Relaxed structures from a DFT study of these cases:
- a 2-atom Pd cluster on bare AlN(10-10)
- a single Pd adatom on bare AlN(10-10)
- a 3-atom Pd cluster on bare AlN(10-10)
- a 4-atom Pd cluster on bare AlN(10-10)
- a 5-atom Pd cluster on bare AlN(10-10)
- a 6-atom Pd cluster on bare AlN(10-10)

They can include metastable forms and reference structures, such as a clean host or a free molecule. Learned potentials proposed many of the starting structures, and made any amorphous part.

A slab (Al48N48Pd4, net moment 2 μB), relaxed in rev-vdW-DF2 with the first 48 atoms held:
100
Lattice="10.556 0 0 -4.6852 8.7729 0 0 0 27.4" pbc="T T F"
N 8.3 0.931 2
N 0.482 2.393 2
N 3.22 3.856 2
N 5.958 5.318 2
N -1.861 6.78 2
N 0.877 8.242 2
Al 1.306 0.851 2.201
Al 4.044 2.313 2.201
Al 6.782 3.775 2.201
Al -1.037 5.237 2.201
Al 1.701 6.699 2.201
Al 4.439 8.161 2.201
Al 6.656 0.716 2.763
N 3.024 0.928 2.84
Al -1.162 2.178 2.763
N 5.762 2.39 2.84
Al 1.576 3.64 2.763
N -2.057 3.853 2.84
Al 4.313 5.102 2.763
N 0.681 5.315 2.84
Al -3.505 6.564 2.763
N 3.419 6.777 2.84
Al -0.767 8.026 2.763
N -4.399 8.239 2.84
N 6.92 0.221 4.64
N -0.898 1.683 4.64
N 1.84 3.146 4.64
N 4.577 4.608 4.64
N -3.241 6.07 4.64
N -0.503 7.532 4.64
Al -0.01 0.019 4.68
Al 2.728 1.482 4.68
Al 5.466 2.944 4.68
Al -2.352 4.406 4.68
Al 0.386 5.868 4.68
Al 3.124 7.33 4.68
Al 5.277 0.003 5.512
N 1.644 0.218 5.535
Al 8.015 1.465 5.512
N 4.381 1.681 5.535
Al 0.197 2.927 5.512
N 7.119 3.143 5.535
Al 2.935 4.389 5.512
N -0.699 4.605 5.535
Al 5.672 5.852 5.512
N 2.039 6.067 5.535
Al -2.146 7.314 5.512
N 4.776 7.529 5.535
N 8.286 0.95 7.314
N 0.477 2.415 7.312
Al 6.836 3.656 7.349
N 3.197 3.873 7.346
Al -0.966 5.126 7.349
N 5.938 5.332 7.333
N -1.865 6.803 7.334
N 0.875 8.267 7.34
Al 1.366 0.738 7.355
Al 4.107 2.197 7.367
Al 1.765 6.579 7.371
Al 4.497 8.049 7.356
Al 6.656 0.758 8.223
Al -1.18 2.222 8.18
Al 1.535 3.661 8.236
N -2.077 3.894 8.208
Al 4.292 5.123 8.214
Al 7.037 6.585 8.186
Al -0.772 8.055 8.208
N 6.152 8.243 8.243
N 3.008 0.946 8.257
N 5.751 2.426 8.267
N 0.658 5.342 8.268
N 3.416 6.801 8.268
N -0.877 1.662 9.914
N 6.935 0.205 10.049
N 7.317 6.048 10.044
Al -0.008 0.023 10.074
Al 2.762 1.484 10.116
N 1.824 3.124 10.064
Al -2.322 4.352 10.054
N 4.593 4.585 10.079
Al 3.107 7.298 10.135
N -0.481 7.497 10.067
Al 5.511 2.902 10.161
Al 0.4 5.796 10.166
Al 5.234 0.114 10.725
Al 2.86 4.48 10.735
Al 5.615 5.959 10.73
Al -2.184 7.389 10.717
N 1.669 0.191 10.917
Al 8.066 1.486 10.869
N 4.394 1.664 10.928
N 7.178 3.121 10.907
N -0.723 4.547 10.928
N 2.046 6.043 10.937
Al 0.122 2.899 10.951
N 4.777 7.535 10.968
Pd 0.898 1.246 12.618
Pd 8.714 3.058 12.636
Pd 9.139 0.153 12.681
Pd -0.673 1.89 14.542

A slab (Al48N48Pd5, net moment 2 μB), relaxed in r2SCAN+rVV10 with the first 48 atoms held:
101
Lattice="10.556 0 0 -4.6852 8.7729 0 0 0 27.4" pbc="T T F"
N 8.3 0.931 2
N 0.482 2.393 2
N 3.22 3.856 2
N 5.958 5.318 2
N -1.861 6.78 2
N 0.877 8.242 2
Al 1.306 0.851 2.201
Al 4.044 2.313 2.201
Al 6.782 3.775 2.201
Al -1.037 5.237 2.201
Al 1.701 6.699 2.201
Al 4.439 8.161 2.201
Al 6.656 0.716 2.763
N 3.024 0.928 2.84
Al -1.162 2.178 2.763
N 5.762 2.39 2.84
Al 1.576 3.64 2.763
N -2.057 3.853 2.84
Al 4.313 5.102 2.763
N 0.681 5.315 2.84
Al -3.505 6.564 2.763
N 3.419 6.777 2.84
Al -0.767 8.026 2.763
N -4.399 8.239 2.84
N 6.92 0.221 4.64
N -0.898 1.683 4.64
N 1.84 3.146 4.64
N 4.577 4.608 4.64
N -3.241 6.07 4.64
N -0.503 7.532 4.64
Al -0.01 0.019 4.68
Al 2.728 1.482 4.68
Al 5.466 2.944 4.68
Al -2.352 4.406 4.68
Al 0.386 5.868 4.68
Al 3.124 7.33 4.68
Al 5.277 0.003 5.512
N 1.644 0.218 5.535
Al 8.015 1.465 5.512
N 4.381 1.681 5.535
Al 0.197 2.927 5.512
N 7.119 3.143 5.535
Al 2.935 4.389 5.512
N -0.699 4.605 5.535
Al 5.672 5.852 5.512
N 2.039 6.067 5.535
Al -2.146 7.314 5.512
N 4.776 7.529 5.535
Al 1.364 0.744 7.338
N 8.293 0.957 7.339
Al 4.1 2.205 7.338
N 0.469 2.411 7.308
Al 6.837 3.659 7.35
N 3.212 3.876 7.309
Al -0.984 5.123 7.333
N 5.939 5.338 7.339
Al 1.767 6.592 7.333
N -1.875 6.796 7.314
Al 4.505 8.051 7.35
N 0.871 8.264 7.314
Al 6.629 0.746 8.197
N 3.014 0.947 8.211
Al -1.154 2.213 8.214
N 5.733 2.413 8.24
Al 1.56 3.668 8.173
N -2.067 3.873 8.226
Al 4.279 5.115 8.214
N 0.669 5.337 8.19
Al -3.515 6.604 8.196
N 3.407 6.798 8.226
Al -0.785 8.061 8.174
N -4.402 8.276 8.24
N 1.858 3.11 9.922
N -0.499 7.525 9.949
N 6.936 0.21 10.019
Al 2.753 1.435 10.036
Al 0.391 5.859 9.989
N 7.317 6.049 10.017
N -0.85 1.683 10.061
Al 5.486 2.906 10.1
Al 8.175 4.359 10.064
N 4.55 4.567 10.061
Al 3.178 7.328 10.065
Al -4.674 8.755 10.1
Al 7.977 1.574 10.669
Al 5.604 5.942 10.668
N -0.694 4.588 10.804
N 2.051 6.053 10.804
N 1.701 0.141 10.917
N 4.412 1.591 10.918
Al 0.265 2.978 10.917
N 7.124 3.111 10.88
Al 2.855 4.361 10.917
Al -2.1 7.274 10.876
N 4.801 7.506 10.879
Al 0.6 8.716 10.877
Pd -1.066 5.617 12.542
Pd 1.394 6.933 12.541
Pd 1.317 1.378 12.583
Pd 3.596 2.595 12.583
Pd 1.339 4.077 12.948

A slab (Al48N48Pd5), relaxed in r2SCAN+rVV10 with the first 48 atoms held:
101
Lattice="10.556 0 0 -4.6852 8.7729 0 0 0 27.4" pbc="T T F"
N 8.3 0.931 2
N 0.482 2.393 2
N 3.22 3.856 2
N 5.958 5.318 2
N -1.861 6.78 2
N 0.877 8.242 2
Al 1.306 0.851 2.201
Al 4.044 2.313 2.201
Al 6.782 3.775 2.201
Al -1.037 5.237 2.201
Al 1.701 6.699 2.201
Al 4.439 8.161 2.201
Al 6.656 0.716 2.763
N 3.024 0.928 2.84
Al -1.162 2.178 2.763
N 5.762 2.39 2.84
Al 1.576 3.64 2.763
N -2.057 3.853 2.84
Al 4.313 5.102 2.763
N 0.681 5.315 2.84
Al -3.505 6.564 2.763
N 3.419 6.777 2.84
Al -0.767 8.026 2.763
N -4.399 8.239 2.84
N 6.92 0.221 4.64
N -0.898 1.683 4.64
N 1.84 3.146 4.64
N 4.577 4.608 4.64
N -3.241 6.07 4.64
N -0.503 7.532 4.64
Al -0.01 0.019 4.68
Al 2.728 1.482 4.68
Al 5.466 2.944 4.68
Al -2.352 4.406 4.68
Al 0.386 5.868 4.68
Al 3.124 7.33 4.68
Al 5.277 0.003 5.512
N 1.644 0.218 5.535
Al 8.015 1.465 5.512
N 4.381 1.681 5.535
Al 0.197 2.927 5.512
N 7.119 3.143 5.535
Al 2.935 4.389 5.512
N -0.699 4.605 5.535
Al 5.672 5.852 5.512
N 2.039 6.067 5.535
Al -2.146 7.314 5.512
N 4.776 7.529 5.535
Al 1.363 0.738 7.344
N 8.289 0.95 7.304
N 0.473 2.413 7.304
Al 6.84 3.66 7.344
N 3.204 3.872 7.326
Al -0.973 5.124 7.344
N 5.944 5.334 7.327
Al 1.765 6.584 7.35
N -1.867 6.8 7.327
Al 4.501 8.051 7.344
N 0.872 8.264 7.326
Al 4.104 2.196 7.35
Al 6.652 0.758 8.191
N 3.007 0.942 8.23
Al -1.187 2.224 8.164
N 5.748 2.421 8.229
Al 1.542 3.667 8.191
N -2.079 3.894 8.22
Al 4.293 5.126 8.184
N 0.662 5.343 8.229
Al -3.516 6.585 8.178
N 3.417 6.798 8.23
Al -0.775 8.057 8.184
N -4.402 8.245 8.23
N -0.89 1.669 9.9
N 6.933 0.197 9.994
N 1.852 3.121 9.993
N 4.588 4.585 10.037
N -3.229 6.048 10.037
N -0.49 7.511 10.037
Al -0.012 0.025 10.057
Al 2.763 1.475 10.086
Al 5.486 2.897 10.101
Al -2.321 4.348 10.086
Al 0.413 5.825 10.101
Al 3.109 7.298 10.086
Al 5.241 0.12 10.674
Al 2.858 4.484 10.673
Al 5.617 5.947 10.683
Al -2.194 7.413 10.683
Al 8.054 1.47 10.827
Al 0.171 2.898 10.827
N 1.655 0.207 10.898
N 4.394 1.656 10.875
N 7.133 3.106 10.866
N -0.677 4.572 10.867
N 2.051 6.042 10.875
N 4.779 7.513 10.899
Pd 9.084 0.043 12.609
Pd 0.782 1.248 12.608
Pd 7.755 2.558 12.908
Pd -0.569 3.75 12.909
Pd -0.936 1.753 14.533

A slab (Al48N48Pd5, net moment 2 μB), relaxed in PBEsol with the first 48 atoms held:
101
Lattice="10.556 0 0 -4.6852 8.7729 0 0 0 27.4" pbc="T T F"
N 8.3 0.931 2
N 0.482 2.393 2
N 3.22 3.856 2
N 5.958 5.318 2
N -1.861 6.78 2
N 0.877 8.242 2
Al 1.306 0.851 2.201
Al 4.044 2.313 2.201
Al 6.782 3.775 2.201
Al -1.037 5.237 2.201
Al 1.701 6.699 2.201
Al 4.439 8.161 2.201
Al 6.656 0.716 2.763
N 3.024 0.928 2.84
Al -1.162 2.178 2.763
N 5.762 2.39 2.84
Al 1.576 3.64 2.763
N -2.057 3.853 2.84
Al 4.313 5.102 2.763
N 0.681 5.315 2.84
Al -3.505 6.564 2.763
N 3.419 6.777 2.84
Al -0.767 8.026 2.763
N -4.399 8.239 2.84
N 6.92 0.221 4.64
N -0.898 1.683 4.64
N 1.84 3.146 4.64
N 4.577 4.608 4.64
N -3.241 6.07 4.64
N -0.503 7.532 4.64
Al -0.01 0.019 4.68
Al 2.728 1.482 4.68
Al 5.466 2.944 4.68
Al -2.352 4.406 4.68
Al 0.386 5.868 4.68
Al 3.124 7.33 4.68
Al 5.277 0.003 5.512
N 1.644 0.218 5.535
Al 8.015 1.465 5.512
N 4.381 1.681 5.535
Al 0.197 2.927 5.512
N 7.119 3.143 5.535
Al 2.935 4.389 5.512
N -0.699 4.605 5.535
Al 5.672 5.852 5.512
N 2.039 6.067 5.535
Al -2.146 7.314 5.512
N 4.776 7.529 5.535
Al 1.366 0.743 7.346
N 8.293 0.959 7.346
Al 4.099 2.203 7.346
N 0.468 2.411 7.31
N 3.213 3.877 7.31
Al -0.985 5.122 7.337
N 5.939 5.339 7.346
Al 1.768 6.592 7.337
N -1.877 6.798 7.318
N 0.871 8.266 7.318
Al 6.836 3.657 7.357
Al 4.507 8.05 7.357
Al 6.629 0.747 8.21
N 3.012 0.95 8.23
Al -1.149 2.21 8.229
Al 1.563 3.664 8.18
N -2.066 3.874 8.238
Al 4.279 5.11 8.23
N 0.67 5.336 8.195
Al -3.516 6.604 8.209
N 3.407 6.797 8.238
Al -0.787 8.063 8.181
N 5.731 2.416 8.257
N -4.403 8.278 8.257
N 1.857 3.113 9.928
N 6.938 0.207 10.034
Al 0.394 5.853 9.992
N 7.318 6.047 10.034
N -0.496 7.52 9.956
Al 2.753 1.436 10.068
N -0.844 1.688 10.079
Al 5.484 2.902 10.124
Al 8.169 4.353 10.073
N 4.543 4.565 10.079
Al 3.186 7.33 10.073
Al -4.67 8.755 10.124
Al 7.981 1.576 10.686
Al 5.599 5.942 10.686
N -0.695 4.586 10.823
N 2.052 6.053 10.823
N 1.704 0.126 10.948
N 4.425 1.579 10.949
N 7.123 3.115 10.915
Al -2.093 7.266 10.893
N 4.797 7.511 10.915
Al 0.602 8.706 10.893
Al 0.285 2.972 10.964
Al 2.848 4.341 10.964
Pd -0.984 5.589 12.548
Pd 1.379 6.852 12.549
Pd 1.334 1.389 12.571
Pd 3.581 2.588 12.571
Pd 1.358 4.046 13.022

A slab (Al48N48Pd5, net moment 2 μB), relaxed in rev-vdW-DF2 with the first 48 atoms held:
101
Lattice="10.556 0 0 -4.6852 8.7729 0 0 0 27.4" pbc="T T F"
N 8.3 0.931 2
N 0.482 2.393 2
N 3.22 3.856 2
N 5.958 5.318 2
N -1.861 6.78 2
N 0.877 8.242 2
Al 1.306 0.851 2.201
Al 4.044 2.313 2.201
Al 6.782 3.775 2.201
Al -1.037 5.237 2.201
Al 1.701 6.699 2.201
Al 4.439 8.161 2.201
Al 6.656 0.716 2.763
N 3.024 0.928 2.84
Al -1.162 2.178 2.763
N 5.762 2.39 2.84
Al 1.576 3.64 2.763
N -2.057 3.853 2.84
Al 4.313 5.102 2.763
N 0.681 5.315 2.84
Al -3.505 6.564 2.763
N 3.419 6.777 2.84
Al -0.767 8.026 2.763
N -4.399 8.239 2.84
N 6.92 0.221 4.64
N -0.898 1.683 4.64
N 1.84 3.146 4.64
N 4.577 4.608 4.64
N -3.241 6.07 4.64
N -0.503 7.532 4.64
Al -0.01 0.019 4.68
Al 2.728 1.482 4.68
Al 5.466 2.944 4.68
Al -2.352 4.406 4.68
Al 0.386 5.868 4.68
Al 3.124 7.33 4.68
Al 5.277 0.003 5.512
N 1.644 0.218 5.535
Al 8.015 1.465 5.512
N 4.381 1.681 5.535
Al 0.197 2.927 5.512
N 7.119 3.143 5.535
Al 2.935 4.389 5.512
N -0.699 4.605 5.535
Al 5.672 5.852 5.512
N 2.039 6.067 5.535
Al -2.146 7.314 5.512
N 4.776 7.529 5.535
N 8.293 0.959 7.349
N 0.469 2.412 7.318
N 3.212 3.877 7.318
Al -0.983 5.121 7.345
N 5.938 5.339 7.349
Al 1.768 6.59 7.345
N -1.876 6.798 7.324
N 0.871 8.265 7.324
Al 1.365 0.742 7.351
Al 4.101 2.203 7.351
Al 6.838 3.657 7.363
Al 4.505 8.049 7.363
Al 6.63 0.746 8.221
N 3.012 0.95 8.238
Al -1.151 2.21 8.24
Al 1.563 3.663 8.199
Al 4.28 5.111 8.241
N 0.67 5.336 8.213
Al -3.516 6.602 8.221
Al -0.785 8.06 8.196
N 5.732 2.416 8.266
N -2.066 3.874 8.25
N 3.406 6.797 8.25
N -4.404 8.277 8.265
N 6.938 0.207 10.048
N 1.856 3.115 9.957
Al 0.394 5.853 10.018
N 7.318 6.047 10.047
N -0.497 7.52 9.977
Al 2.753 1.435 10.075
N -0.846 1.687 10.094
Al 5.484 2.904 10.137
Al 8.176 4.355 10.095
N 4.545 4.567 10.095
Al 3.181 7.325 10.095
Al -4.672 8.755 10.137
Al 7.981 1.569 10.722
Al 5.605 5.938 10.722
N 7.124 3.114 10.93
N -0.695 4.591 10.857
N 2.048 6.056 10.857
Al -2.096 7.267 10.922
N 4.798 7.509 10.93
Al 0.603 8.708 10.922
N 1.703 0.134 10.959
N 4.419 1.585 10.959
Al 0.275 2.973 10.986
Al 2.853 4.351 10.985
Pd 1.319 1.365 12.633
Pd 3.607 2.588 12.633
Pd -1.048 5.621 12.605
Pd 1.385 6.921 12.605
Pd 1.354 4.053 13.061

A slab (Al48N48Pd5), relaxed in PBEsol with the first 48 atoms held:
101
Lattice="10.556 0 0 -4.6852 8.7729 0 0 0 27.4" pbc="T T F"
N 8.3 0.931 2
N 0.482 2.393 2
N 3.22 3.856 2
N 5.958 5.318 2
N -1.861 6.78 2
N 0.877 8.242 2
Al 1.306 0.851 2.201
Al 4.044 2.313 2.201
Al 6.782 3.775 2.201
Al -1.037 5.237 2.201
Al 1.701 6.699 2.201
Al 4.439 8.161 2.201
Al 6.656 0.716 2.763
N 3.024 0.928 2.84
Al -1.162 2.178 2.763
N 5.762 2.39 2.84
Al 1.576 3.64 2.763
N -2.057 3.853 2.84
Al 4.313 5.102 2.763
N 0.681 5.315 2.84
Al -3.505 6.564 2.763
N 3.419 6.777 2.84
Al -0.767 8.026 2.763
N -4.399 8.239 2.84
N 6.92 0.221 4.64
N -0.898 1.683 4.64
N 1.84 3.146 4.64
N 4.577 4.608 4.64
N -3.241 6.07 4.64
N -0.503 7.532 4.64
Al -0.01 0.019 4.68
Al 2.728 1.482 4.68
Al 5.466 2.944 4.68
Al -2.352 4.406 4.68
Al 0.386 5.868 4.68
Al 3.124 7.33 4.68
Al 5.277 0.003 5.512
N 1.644 0.218 5.535
Al 8.015 1.465 5.512
N 4.381 1.681 5.535
Al 0.197 2.927 5.512
N 7.119 3.143 5.535
Al 2.935 4.389 5.512
N -0.699 4.605 5.535
Al 5.672 5.852 5.512
N 2.039 6.067 5.535
Al -2.146 7.314 5.512
N 4.776 7.529 5.535
N 8.289 0.95 7.305
N 0.473 2.413 7.305
N 3.204 3.872 7.328
N 5.943 5.335 7.332
N -1.867 6.801 7.332
N 0.872 8.264 7.328
Al 1.363 0.735 7.353
Al 4.104 2.194 7.357
Al 6.84 3.66 7.351
Al -0.974 5.125 7.351
Al 1.766 6.583 7.357
Al 4.503 8.049 7.353
Al 6.652 0.757 8.197
N 3.007 0.941 8.245
Al -1.188 2.226 8.165
N 5.749 2.425 8.244
Al 1.543 3.667 8.197
N -2.081 3.898 8.239
Al 4.293 5.123 8.196
N 0.66 5.345 8.244
Al -3.514 6.581 8.192
N 3.418 6.798 8.245
Al -0.773 8.055 8.196
N -4.402 8.243 8.252
N -0.891 1.67 9.897
N 6.933 0.196 9.995
N 1.854 3.121 9.995
Al -0.014 0.028 10.087
Al 2.767 1.477 10.103
Al 5.488 2.893 10.121
Al -2.317 4.339 10.114
N 4.588 4.583 10.052
Al 0.415 5.822 10.121
N -3.228 6.046 10.057
Al 3.106 7.295 10.103
N -0.489 7.51 10.052
Al 5.244 0.122 10.692
Al 2.854 4.483 10.692
Al 5.612 5.95 10.702
Al -2.194 7.418 10.702
Al 8.062 1.456 10.836
Al 0.179 2.883 10.836
N 1.656 0.218 10.944
N 4.393 1.661 10.909
N 7.132 3.102 10.913
N -0.672 4.572 10.912
N 2.049 6.046 10.909
N 4.77 7.519 10.944
Pd 9.08 0.042 12.605
Pd 0.787 1.25 12.605
Pd 7.763 2.543 12.903
Pd -0.56 3.736 12.903
Pd -0.931 1.745 14.493

A slab (Al48N48Pd5), relaxed in rev-vdW-DF2 with the first 48 atoms held:
101
Lattice="10.556 0 0 -4.6852 8.7729 0 0 0 27.4" pbc="T T F"
N 8.3 0.931 2
N 0.482 2.393 2
N 3.22 3.856 2
N 5.958 5.318 2
N -1.861 6.78 2
N 0.877 8.242 2
Al 1.306 0.851 2.201
Al 4.044 2.313 2.201
Al 6.782 3.775 2.201
Al -1.037 5.237 2.201
Al 1.701 6.699 2.201
Al 4.439 8.161 2.201
Al 6.656 0.716 2.763
N 3.024 0.928 2.84
Al -1.162 2.178 2.763
N 5.762 2.39 2.84
Al 1.576 3.64 2.763
N -2.057 3.853 2.84
Al 4.313 5.102 2.763
N 0.681 5.315 2.84
Al -3.505 6.564 2.763
N 3.419 6.777 2.84
Al -0.767 8.026 2.763
N -4.399 8.239 2.84
N 6.92 0.221 4.64
N -0.898 1.683 4.64
N 1.84 3.146 4.64
N 4.577 4.608 4.64
N -3.241 6.07 4.64
N -0.503 7.532 4.64
Al -0.01 0.019 4.68
Al 2.728 1.482 4.68
Al 5.466 2.944 4.68
Al -2.352 4.406 4.68
Al 0.386 5.868 4.68
Al 3.124 7.33 4.68
Al 5.277 0.003 5.512
N 1.644 0.218 5.535
Al 8.015 1.465 5.512
N 4.381 1.681 5.535
Al 0.197 2.927 5.512
N 7.119 3.143 5.535
Al 2.935 4.389 5.512
N -0.699 4.605 5.535
Al 5.672 5.852 5.512
N 2.039 6.067 5.535
Al -2.146 7.314 5.512
N 4.776 7.529 5.535
N 8.289 0.952 7.314
N 0.471 2.414 7.314
N 3.203 3.874 7.335
N 5.943 5.336 7.338
N -1.868 6.801 7.338
N 0.871 8.267 7.335
Al 1.365 0.736 7.357
Al 4.103 2.195 7.362
Al 6.84 3.659 7.356
Al -0.973 5.123 7.356
Al 1.766 6.584 7.362
Al 4.501 8.049 7.357
Al 6.653 0.757 8.213
Al -1.186 2.223 8.188
Al 1.543 3.666 8.213
N -2.08 3.897 8.247
Al 4.293 5.124 8.209
Al -3.514 6.582 8.203
Al -0.774 8.056 8.209
N 3.007 0.943 8.257
N 5.747 2.424 8.254
N 0.661 5.346 8.254
N 3.416 6.8 8.257
N -4.403 8.246 8.257
N -0.89 1.668 9.932
N 6.934 0.196 10.019
N 1.852 3.12 10.019
Al -0.012 0.023 10.093
Al 2.766 1.474 10.119
Al 5.487 2.893 10.136
Al -2.318 4.342 10.123
N 4.588 4.583 10.069
Al 0.416 5.823 10.136
N -3.228 6.046 10.072
Al 3.108 7.295 10.12
N -0.488 7.51 10.07
Al 5.247 0.115 10.731
Al 2.858 4.477 10.73
Al 5.617 5.941 10.74
Al -2.19 7.409 10.74
Al 8.059 1.459 10.876
N 4.393 1.658 10.927
Al 0.178 2.887 10.876
N 7.133 3.103 10.92
N -0.674 4.571 10.92
N 2.05 6.045 10.927
N 1.654 0.213 10.952
N 4.775 7.517 10.952
Pd 9.071 0.027 12.667
Pd 0.804 1.25 12.667
Pd 7.734 2.561 12.959
Pd -0.558 3.77 12.959
Pd -0.938 1.757 14.576

A slab (Al48N48Pd6), relaxed in r2SCAN+rVV10 with the first 48 atoms held:
102
Lattice="10.556 0 0 -4.6852 8.7729 0 0 0 27.4" pbc="T T F"
N 8.3 0.931 2
N 0.482 2.393 2
N 3.22 3.856 2
N 5.958 5.318 2
N -1.861 6.78 2
N 0.877 8.242 2
Al 1.306 0.851 2.201
Al 4.044 2.313 2.201
Al 6.782 3.775 2.201
Al -1.037 5.237 2.201
Al 1.701 6.699 2.201
Al 4.439 8.161 2.201
Al 6.656 0.716 2.763
N 3.024 0.928 2.84
Al -1.162 2.178 2.763
N 5.762 2.39 2.84
Al 1.576 3.64 2.763
N -2.057 3.853 2.84
Al 4.313 5.102 2.763
N 0.681 5.315 2.84
Al -3.505 6.564 2.763
N 3.419 6.777 2.84
Al -0.767 8.026 2.763
N -4.399 8.239 2.84
N 6.92 0.221 4.64
N -0.898 1.683 4.64
N 1.84 3.146 4.64
N 4.577 4.608 4.64
N -3.241 6.07 4.64
N -0.503 7.532 4.64
Al -0.01 0.019 4.68
Al 2.728 1.482 4.68
Al 5.466 2.944 4.68
Al -2.352 4.406 4.68
Al 0.386 5.868 4.68
Al 3.124 7.33 4.68
Al 5.277 0.003 5.512
N 1.644 0.218 5.535
Al 8.015 1.465 5.512
N 4.381 1.681 5.535
Al 0.197 2.927 5.512
N 7.119 3.143 5.535
Al 2.935 4.389 5.512
N -0.699 4.605 5.535
Al 5.672 5.852 5.512
N 2.039 6.067 5.535
Al -2.146 7.314 5.512
N 4.776 7.529 5.535
Al 1.381 0.743 7.348
N 8.289 0.953 7.328
N 0.49 2.424 7.33
Al 6.84 3.666 7.34
N 3.206 3.871 7.313
N 5.947 5.336 7.282
Al 1.749 6.578 7.348
N -1.866 6.799 7.312
Al 4.498 8.05 7.337
N 0.847 8.252 7.33
Al 4.099 2.196 7.354
Al -0.969 5.127 7.354
Al 6.632 0.73 8.17
Al -1.161 2.206 8.169
N 5.755 2.395 8.223
Al 1.585 3.675 8.221
N -2.057 3.86 8.223
Al 4.3 5.151 8.159
Al 7.017 6.602 8.158
N 3.39 6.814 8.2
Al -0.801 8.038 8.22
N -4.415 8.283 8.198
N 3.014 0.951 8.278
N 0.668 5.336 8.278
N 4.613 4.609 9.889
N 7.292 6.039 9.889
N 6.909 0.189 10.02
N -0.866 1.675 10.02
Al 5.457 2.951 10.04
Al -2.354 4.417 10.04
N 1.858 3.123 10.064
Al 3.143 7.273 10.057
N -0.495 7.504 10.061
Al -4.659 8.744 10.054
Al 2.708 1.419 10.16
Al 0.449 5.849 10.16
Al 5.209 0.1 10.697
Al 7.987 1.518 10.653
Al 0.152 3.039 10.697
N 7.148 3.088 10.844
Al 3.011 4.428 10.844
Al 5.637 5.915 10.848
Al -2.22 7.269 10.842
N 4.763 7.555 10.814
N 1.635 0.133 10.93
N 4.396 1.679 10.95
N -0.707 4.593 10.949
N 2.112 6.029 10.935
Pd 6.52 4.265 12.491
Pd 4.184 3.17 12.582
Pd -1.829 5.603 12.585
Pd 3.825 5.889 12.691
Pd -3.894 7.413 12.686
Pd 5.754 5.709 14.348

A slab (Al48N48Pd6), relaxed in r2SCAN+rVV10 with the first 48 atoms held:
102
Lattice="10.556 0 0 -4.6852 8.7729 0 0 0 27.4" pbc="T T F"
N 8.3 0.931 2
N 0.482 2.393 2
N 3.22 3.856 2
N 5.958 5.318 2
N -1.861 6.78 2
N 0.877 8.242 2
Al 1.306 0.851 2.201
Al 4.044 2.313 2.201
Al 6.782 3.775 2.201
Al -1.037 5.237 2.201
Al 1.701 6.699 2.201
Al 4.439 8.161 2.201
Al 6.656 0.716 2.763
N 3.024 0.928 2.84
Al -1.162 2.178 2.763
N 5.762 2.39 2.84
Al 1.576 3.64 2.763
N -2.057 3.853 2.84
Al 4.313 5.102 2.763
N 0.681 5.315 2.84
Al -3.505 6.564 2.763
N 3.419 6.777 2.84
Al -0.767 8.026 2.763
N -4.399 8.239 2.84
N 6.92 0.221 4.64
N -0.898 1.683 4.64
N 1.84 3.146 4.64
N 4.577 4.608 4.64
N -3.241 6.07 4.64
N -0.503 7.532 4.64
Al -0.01 0.019 4.68
Al 2.728 1.482 4.68
Al 5.466 2.944 4.68
Al -2.352 4.406 4.68
Al 0.386 5.868 4.68
Al 3.124 7.33 4.68
Al 5.277 0.003 5.512
N 1.644 0.218 5.535
Al 8.015 1.465 5.512
N 4.381 1.681 5.535
Al 0.197 2.927 5.512
N 7.119 3.143 5.535
Al 2.935 4.389 5.512
N -0.699 4.605 5.535
Al 5.672 5.852 5.512
N 2.039 6.067 5.535
Al -2.146 7.314 5.512
N 4.776 7.529 5.535
Al 1.367 0.736 7.349
N 8.289 0.951 7.289
Al 4.089 2.194 7.343
N 0.474 2.41 7.315
Al 6.84 3.666 7.335
N 3.192 3.87 7.335
Al -0.963 5.133 7.343
N 5.947 5.337 7.318
Al 1.762 6.585 7.349
N -1.857 6.811 7.335
Al 4.495 8.057 7.335
N 0.868 8.258 7.316
Al 6.645 0.758 8.17
Al 9.365 2.21 8.17
N 5.738 2.42 8.196
Al 1.538 3.65 8.224
N -2.068 3.889 8.196
Al 4.301 5.13 8.182
Al 7.035 6.59 8.182
N 3.418 6.793 8.225
Al -0.755 8.063 8.224
N 6.144 8.249 8.225
N 3.004 0.946 8.259
N 0.678 5.341 8.259
N 6.968 0.223 9.917
N 9.63 1.644 9.917
Al 5.425 2.886 10.027
Al -2.281 4.407 10.027
N 4.564 4.586 9.998
N -3.215 6.068 9.998
Al 3.144 7.322 10.041
Al 5.857 8.771 10.041
Al 2.775 1.454 10.124
N 1.822 3.102 10.073
Al 0.383 5.814 10.124
N -0.457 7.522 10.073
N 7.098 3.181 10.739
Al 2.883 4.45 10.689
Al -2.167 7.39 10.689
Al 5.365 0.077 10.885
N 1.651 0.177 10.919
Al 7.988 1.516 10.87
N 4.422 1.634 10.892
Al 0.087 2.895 10.885
N -0.683 4.545 10.892
Al 5.712 5.778 10.888
N 2.069 6.037 10.919
N 4.83 7.429 10.908
Pd 0.575 1.048 12.543
Pd 6.662 3.999 12.526
Pd 1.945 7.416 12.543
Pd 4.193 8.622 12.505
Pd 6.567 1.248 12.99
Pd 9.001 2.548 12.99
